Relaxed structures from a DFT study of the gas-phase reaction MoH2Cp2 + HOSiH2OSiH2OH → MoH(OSiH2OSiH2OH)Cp2 + H2; second reactant: a molecular model of a pair of neighbouring silanols, surface modeled: silica

They can include metastable forms and fragments. Learned potentials proposed many of the starting structures.

The reactants' complex (10 C, 18 H, 1 Mo, 3 O and 2 Si atoms, singlet), relaxed in ωB97X-D3(BJ):
34
pbc="F F F"
Mo 0.579 -0.163 -0.896
C 1.059 -1.982 -2.161
H 1.215 -1.945 -3.237
C -0.169 -2.273 -1.504
H -1.125 -2.455 -1.991
C 0.056 -2.271 -0.102
H -0.697 -2.457 0.662
C 1.432 -1.984 0.141
H 1.922 -1.974 1.113
C 2.053 -1.814 -1.141
H 3.111 -1.628 -1.311
C 0.192 2.021 -1.566
H -0.738 2.359 -2.019
C 1.318 1.487 -2.258
H 1.416 1.385 -3.337
C 2.313 1.187 -1.27
H 3.313 0.81 -1.473
C 1.793 1.522 0.023
H 2.315 1.46 0.976
C 0.481 2.038 -0.175
H -0.197 2.374 0.608
H -0.902 -0.055 -1.677
H -0.537 -0.054 0.341
O 0.567 0.218 2.747
H 0.668 0.058 1.79
Si -0.965 0.006 3.285
H -0.939 0.316 4.73
H -1.417 -1.393 3.043
O -2.037 1.001 2.545
Si -3.23 0.849 1.429
H -3.605 -0.59 1.373
H -4.368 1.695 1.847
O -2.786 1.389 -0.052
H -2.091 0.863 -0.483
